Relaxed surfaces of YTmBi2 (R-3m)

Miller indices refer to the conventional cell with roughly a = 4.5 Å, c = 21.8 Å. A slab's termination, or an adsorbate's site, needn't be the most stable one. Unless it was free, the lattice is the bulk crystal's, which may come from another functional.

A (10-14) slab with CO2H added as an adsorbate (Bi12CHO2Tm6Y6), relaxed in RPBE with the first 16 atoms held:
28
Lattice="-8.9978 0 0 -4.4989 -8.9971 0 0 0 21.692" pbc="T T F"
Bi -8.998 -4.475 6.266
Bi -4.499 -4.475 6.266
Bi -8.998 -0.025 6.292
Bi -4.499 -0.025 6.292
Y -11.247 -6.748 6.533
Y -6.748 -6.748 6.533
Tm -6.748 -2.25 6.572
Tm -2.249 -2.25 6.572
Bi -11.247 -6.768 9.592
Bi -6.748 -6.768 9.592
Y -8.998 -4.499 9.596
Y -4.499 -4.499 9.596
Bi -6.748 -2.23 9.6
Bi -2.249 -2.23 9.6
Tm -4.499 -0.001 9.596
Tm 0 -0.001 9.596
Tm -11.247 -6.666 12.606
Y -6.748 -2.329 12.646
Bi -13.315 -8.974 12.71
Bi -9.178 -8.974 12.711
Tm -6.748 -6.849 12.902
Bi -9.01 -4.507 12.949
Bi -4.486 -4.507 12.948
Y -2.249 -2.04 12.925
O -6.748 -8.025 14.816
C -2.248 -0.314 14.866
O -2.245 -0.816 16.127
H -2.244 -0.061 16.762

A (10-14) slab with CO2H added as an adsorbate (Bi12CHO2Tm6Y6), relaxed in RPBE with the first 16 atoms held:
28
Lattice="-8.9978 0 0 -4.4989 -8.9971 0 0 0 21.692" pbc="T T F"
Bi -8.998 -4.475 6.266
Bi -4.499 -4.475 6.266
Bi -8.998 -0.025 6.292
Bi -4.499 -0.025 6.292
Y -11.247 -6.748 6.533
Y -6.748 -6.748 6.533
Tm -6.748 -2.25 6.572
Tm -2.249 -2.25 6.572
Bi -11.247 -6.768 9.592
Bi -6.748 -6.768 9.592
Y -8.998 -4.499 9.596
Y -4.499 -4.499 9.596
Bi -6.748 -2.23 9.6
Bi -2.249 -2.23 9.6
Tm -4.499 -0.001 9.596
Tm 0 -0.001 9.596
Tm -11.246 -6.753 12.607
Tm -6.747 -6.759 12.607
Bi -8.999 -8.839 12.712
Bi -4.5 -4.68 12.745
Bi -9.01 -4.508 12.941
Y -6.664 -2.259 12.932
Y -2.424 -2.258 12.931
Bi -0.012 -0.009 12.909
O -5.402 -2.245 14.868
C -4.12 -2.243 14.901
O -3.594 -2.216 16.152
H -4.337 -2.203 16.801

A (10-14) slab with CO2H added as an adsorbate (Bi12CHO2Tm6Y6), relaxed in RPBE with the first 16 atoms held:
28
Lattice="-8.9978 0 0 -4.4989 -8.9971 0 0 0 21.692" pbc="T T F"
Bi -8.998 -4.475 6.266
Bi -4.499 -4.475 6.266
Bi -8.998 -0.025 6.292
Bi -4.499 -0.025 6.292
Y -11.247 -6.748 6.533
Y -6.748 -6.748 6.533
Tm -6.748 -2.25 6.572
Tm -2.249 -2.25 6.572
Bi -11.247 -6.768 9.592
Bi -6.748 -6.768 9.592
Y -8.998 -4.499 9.596
Y -4.499 -4.499 9.596
Bi -6.748 -2.23 9.6
Bi -2.249 -2.23 9.6
Tm -4.499 -0.001 9.596
Tm 0 -0.001 9.596
Y -6.746 -2.236 12.648
Y -2.245 -2.244 12.648
Bi -4.497 -4.347 12.732
Bi -8.996 -0.127 12.7
Bi -9.01 -8.933 12.916
Tm -11.44 -6.738 12.899
Tm -6.643 -6.739 12.911
Bi -9.01 -4.543 12.948
O -5.402 -6.748 14.805
C -4.116 -6.743 14.847
O -3.602 -6.739 16.101
H -4.351 -6.74 16.744

A (10-14) slab with CO2H added as an adsorbate (Bi12CHO2Tm6Y6), relaxed in RPBE with the first 16 atoms held:
28
Lattice="-8.9978 0 0 -4.4989 -8.9971 0 0 0 21.692" pbc="T T F"
Bi -8.998 -4.475 6.266
Bi -4.499 -4.475 6.266
Bi -8.998 -0.025 6.292
Bi -4.499 -0.025 6.292
Y -11.247 -6.748 6.533
Y -6.748 -6.748 6.533
Tm -6.748 -2.25 6.572
Tm -2.249 -2.25 6.572
Bi -11.247 -6.768 9.592
Bi -6.748 -6.768 9.592
Y -8.998 -4.499 9.596
Y -4.499 -4.499 9.596
Bi -6.748 -2.23 9.6
Bi -2.249 -2.23 9.6
Tm -4.499 -0.001 9.596
Tm 0 -0.001 9.596
Tm -11.247 -6.69 12.606
Y -6.748 -2.31 12.647
Bi -13.354 -8.978 12.719
Bi -9.14 -8.978 12.719
Tm -6.749 -6.869 12.932
Bi -9.001 -4.522 12.937
Bi -4.496 -4.522 12.937
Y -2.25 -2.126 12.95
O -6.749 -7.808 14.948
O -2.25 -1.086 14.996
C -6.749 -8.937 15.54
H -6.749 -8.91 16.647

A (10-14) slab with CO2H added as an adsorbate (Bi12CHO2Tm6Y6), relaxed in RPBE with the first 16 atoms held:
28
Lattice="-8.9978 0 0 -4.4989 -8.9971 0 0 0 21.692" pbc="T T F"
Bi -8.998 -4.475 6.266
Bi -4.499 -4.475 6.266
Bi -8.998 -0.025 6.292
Bi -4.499 -0.025 6.292
Y -11.247 -6.748 6.533
Y -6.748 -6.748 6.533
Tm -6.748 -2.25 6.572
Tm -2.249 -2.25 6.572
Bi -11.247 -6.768 9.592
Bi -6.748 -6.768 9.592
Y -8.998 -4.499 9.596
Y -4.499 -4.499 9.596
Bi -6.748 -2.23 9.6
Bi -2.249 -2.23 9.6
Tm -4.499 -0.001 9.596
Tm 0 -0.001 9.596
Y -6.75 -2.241 12.648
Y -2.249 -2.241 12.648
Bi -4.499 -4.38 12.739
Bi -8.998 -0.095 12.708
Bi -8.998 -8.951 12.91
Tm -11.366 -6.738 12.933
Tm -6.63 -6.739 12.934
Bi -8.998 -4.526 12.943
O -12.358 -6.749 14.944
O -5.638 -6.75 14.944
C -4.499 -6.753 15.511
H -4.499 -6.76 16.618

A (10-14) slab with CO2H added as an adsorbate (Bi12CHO2Tm6Y6), relaxed in RPBE with the first 16 atoms held:
28
Lattice="-8.9978 0 0 -4.4989 -8.9971 0 0 0 21.692" pbc="T T F"
Bi -8.998 -4.475 6.266
Bi -4.499 -4.475 6.266
Bi -8.998 -0.025 6.292
Bi -4.499 -0.025 6.292
Y -11.247 -6.748 6.533
Y -6.748 -6.748 6.533
Tm -6.748 -2.25 6.572
Tm -2.249 -2.25 6.572
Bi -11.247 -6.768 9.592
Bi -6.748 -6.768 9.592
Y -8.998 -4.499 9.596
Y -4.499 -4.499 9.596
Bi -6.748 -2.23 9.6
Bi -2.249 -2.23 9.6
Tm -4.499 -0.001 9.596
Tm 0 -0.001 9.596
Tm -11.247 -6.759 12.609
Tm -6.749 -6.759 12.609
Bi -8.998 -8.872 12.722
Bi -4.499 -4.652 12.754
Bi -4.499 -8.994 12.904
Bi -8.998 -4.526 12.937
Y -6.648 -2.261 12.954
Y -2.35 -2.261 12.954
O -5.636 -2.247 15
O -3.362 -2.247 14.999
C -4.499 -2.246 15.569
H -4.498 -2.242 16.677
